Relaxed structures: Pm-3m NdCd(110) on Ibam Ba2ZnAs2(010)

6 cells of NdCd(110) on 3 of Ba2ZnAs2(010), with [1-11] along [100]; the film is strained by +4.8% and +3.9% in the plane and −4.4% along its normal. The learned potential PET-MAD placed the film on the substrate, for up to three pairs of terminations. DFT then relaxed up to 6 Å on each side of the interface, with the rest of the substrate held and the rest of the film rigid, and the same atoms of each slab alone.

The interface (48 As, 48 Ba, 30 Cd, 30 Nd and 24 Zn atoms), relaxed in r2SCAN+rVV10:
180
Lattice="0 6.8807 0 -19.6289 0 0 0 0 51.2" pbc="T T F"
Ba -16.357 1.462 6.845
Ba -9.814 1.462 6.845
Ba -3.271 1.462 6.845
Ba -13.088 5.43 6.843
Ba -6.545 5.43 6.843
Ba -0.002 5.43 6.843
As -13.086 2.061 7.294
As -6.543 2.061 7.294
As 0 2.061 7.294
As -16.361 4.833 7.293
As -9.819 4.833 7.293
As -3.276 4.833 7.293
Zn -17.99 3.448 8.739
Zn -14.721 3.45 8.74
Zn -11.447 3.448 8.739
Zn -8.178 3.45 8.74
Zn -4.904 3.448 8.739
Zn -1.635 3.45 8.74
As -16.357 2.05 10.125
As -9.814 2.05 10.125
As -3.271 2.05 10.125
As -13.086 4.838 10.126
As -6.543 4.838 10.126
As 0 4.838 10.126
Ba -13.086 1.338 10.582
Ba -6.543 1.338 10.582
Ba 0 1.338 10.582
Ba -16.358 5.554 10.584
Ba -9.816 5.554 10.584
Ba -3.273 5.554 10.584
Ba -16.357 2.097 13.528
Ba -9.814 2.097 13.528
Ba -3.272 2.097 13.528
Ba -13.086 4.784 13.528
Ba -6.543 4.784 13.528
Ba 0 4.784 13.528
As -13.086 1.385 13.951
As -6.543 1.385 13.951
As 0 1.385 13.951
As -16.357 5.495 13.951
As -9.814 5.495 13.951
As -3.272 5.495 13.951
Zn -17.993 0 15.397
Zn -14.722 0 15.397
Zn -11.45 0 15.397
Zn -8.179 0 15.397
Zn -4.907 0 15.397
Zn -1.636 0 15.397
As -16.357 1.385 16.842
As -9.814 1.385 16.842
As -3.272 1.385 16.842
As -13.086 5.495 16.842
As -6.543 5.495 16.842
As 0 5.495 16.842
Ba -13.086 2.097 17.265
Ba -6.543 2.097 17.265
Ba 0 2.097 17.265
Ba -16.357 4.784 17.265
Ba -9.814 4.784 17.265
Ba -3.272 4.784 17.265
Ba -16.357 1.343 20.246
Ba -9.814 1.343 20.246
Ba -3.272 1.343 20.246
Ba -13.086 5.537 20.246
Ba -6.543 5.537 20.246
Ba 0 5.537 20.246
As -13.086 2.055 20.669
As -6.543 2.055 20.669
As 0 2.055 20.669
As -16.357 4.826 20.669
As -9.814 4.826 20.669
As -3.272 4.826 20.669
Zn -17.993 3.44 22.115
Zn -14.722 3.44 22.115
Zn -11.45 3.44 22.115
Zn -8.179 3.44 22.115
Zn -4.907 3.44 22.115
Zn -1.636 3.44 22.115
As -16.357 2.055 23.56
As -9.814 2.055 23.56
As -3.272 2.055 23.56
As -13.086 4.826 23.56
As -6.543 4.826 23.56
As 0 4.826 23.56
Ba -13.086 1.343 23.984
Ba -6.543 1.343 23.984
Ba 0 1.343 23.984
Ba -16.357 5.537 23.984
Ba -9.814 5.537 23.984
Ba -3.272 5.537 23.984
Ba -9.807 2.029 26.975
Ba -3.279 2.041 26.956
Ba -16.336 2.127 26.963
Ba -6.556 4.74 26.956
Ba -19.607 4.82 26.957
Ba -13.087 4.853 26.977
As -0.004 1.383 27.348
As -3.256 5.474 27.343
As -6.566 1.287 27.372
As -13.04 1.447 27.403
As -9.854 5.44 27.391
As -16.317 5.583 27.372
Zn -17.979 0.048 28.823
Zn -4.907 6.812 28.818
Zn -1.628 6.868 28.84
Zn -11.448 0.004 28.912
Zn -14.675 0.104 28.869
Zn -8.215 6.775 28.853
As -3.28 1.287 30.304
As -16.349 1.472 30.289
As -6.547 5.391 30.278
As -19.607 5.556 30.308
As -9.794 1.2 30.419
As -13.088 5.684 30.431
Ba -3.241 4.665 30.537
Ba -6.561 2 30.621
Ba -0.017 2.178 30.555
Ba -13.042 2.302 30.639
Ba -9.851 4.581 30.614
Ba -16.325 4.856 30.613
Nd -16.577 1.772 33.299
Nd -6.337 5.043 33.262
Nd -9.517 0.343 33.399
Nd -3.198 1.203 33.383
Nd -0.067 5.586 33.392
Nd -13.351 6.561 33.405
Cd -6.342 1.382 33.898
Cd -13.934 3.431 33.863
Cd -9.097 3.522 33.869
Cd -3.187 4.626 33.946
Cd -16.514 5.423 33.881
Cd -0.11 2.121 33.97
Cd -17.972 3.919 35.936
Cd -4.806 2.753 36.022
Nd -11.53 3.287 35.99
Cd -1.665 0.027 36.116
Cd -11.39 6.759 36.14
Cd -14.924 1.992 36.237
Cd -8.132 5.015 36.183
Nd -18.067 0.603 36.26
Nd -4.906 6.077 36.291
Nd -8.173 1.481 36.373
Nd -1.589 3.467 36.39
Nd -14.698 5.528 36.381
Nd -13.127 1.079 38.83
Nd -3.313 1.079 38.83
Cd -9.856 2.226 38.83
Cd -0.041 2.226 38.83
Nd -16.399 3.373 38.83
Nd -6.584 3.373 38.83
Cd -13.127 4.52 38.83
Cd -3.313 4.52 38.83
Nd -9.856 5.667 38.83
Nd -0.041 5.667 38.83
Cd -16.399 6.813 38.83
Cd -6.584 6.813 38.83
Nd -18.028 1.078 41.475
Nd -8.214 1.078 41.475
Nd -11.485 3.372 41.475
Nd -1.671 3.372 41.475
Nd -14.757 5.665 41.475
Nd -4.942 5.665 41.475
Cd -14.755 2.233 41.628
Cd -4.941 2.233 41.628
Cd -18.027 4.527 41.628
Cd -8.212 4.527 41.628
Cd -11.484 6.821 41.628
Cd -1.669 6.821 41.628
Cd -9.848 2.228 44.1
Cd -0.034 2.228 44.1
Cd -13.12 4.521 44.1
Cd -3.305 4.521 44.1
Cd -16.391 6.815 44.1
Cd -6.577 6.815 44.1
Nd -13.123 1.081 44.209
Nd -3.308 1.081 44.209
Nd -16.394 3.374 44.209
Nd -6.58 3.374 44.209
Nd -9.851 5.668 44.209
Nd -0.037 5.668 44.209

The strained slab of Pm-3m NdCd(110) alone (30 Cd and 30 Nd atoms), relaxed in r2SCAN+rVV10:
60
Lattice="0 6.8807 0 -19.6289 0 0 0 0 24" pbc="T T F"
Cd -9.903 2.131 6.8
Cd -0.089 2.131 6.8
Cd -13.175 4.424 6.8
Cd -3.361 4.424 6.8
Cd -16.447 6.718 6.8
Cd -6.632 6.718 6.8
Nd -13.176 0.985 6.881
Nd -3.362 0.985 6.881
Nd -16.448 3.278 6.881
Nd -6.633 3.278 6.881
Nd -9.905 5.572 6.881
Nd -0.09 5.572 6.881
Nd -18.081 0.986 9.363
Nd -8.267 0.986 9.363
Cd -14.809 2.135 9.376
Cd -4.994 2.135 9.376
Nd -11.538 3.279 9.363
Nd -1.724 3.279 9.363
Cd -18.08 4.429 9.376
Cd -8.265 4.429 9.376
Nd -14.81 5.573 9.363
Nd -4.995 5.573 9.363
Cd -11.537 6.722 9.376
Cd -1.723 6.722 9.376
Nd -13.179 0.981 11.993
Nd -3.364 0.981 11.993
Cd -9.907 2.128 11.993
Cd -0.093 2.128 11.993
Nd -16.45 3.274 11.993
Nd -6.636 3.274 11.993
Cd -13.179 4.421 11.993
Cd -3.364 4.421 11.993
Nd -9.907 5.568 11.993
Nd -0.093 5.568 11.993
Cd -16.45 6.715 11.993
Cd -6.636 6.715 11.993
Nd -18.079 0.979 14.638
Nd -8.265 0.979 14.638
Nd -11.536 3.273 14.638
Nd -1.722 3.273 14.638
Nd -14.808 5.567 14.638
Nd -4.994 5.567 14.638
Cd -14.807 2.135 14.791
Cd -4.992 2.135 14.791
Cd -18.078 4.428 14.791
Cd -8.264 4.428 14.791
Cd -11.535 6.722 14.791
Cd -1.721 6.722 14.791
Cd -9.899 2.129 17.264
Cd -0.085 2.129 17.264
Cd -13.171 4.423 17.264
Cd -3.357 4.423 17.264
Cd -16.442 6.716 17.264
Cd -6.628 6.716 17.264
Nd -13.174 0.982 17.372
Nd -3.36 0.982 17.372
Nd -16.446 3.276 17.372
Nd -6.631 3.276 17.372
Nd -9.903 5.569 17.372
Nd -0.088 5.569 17.372
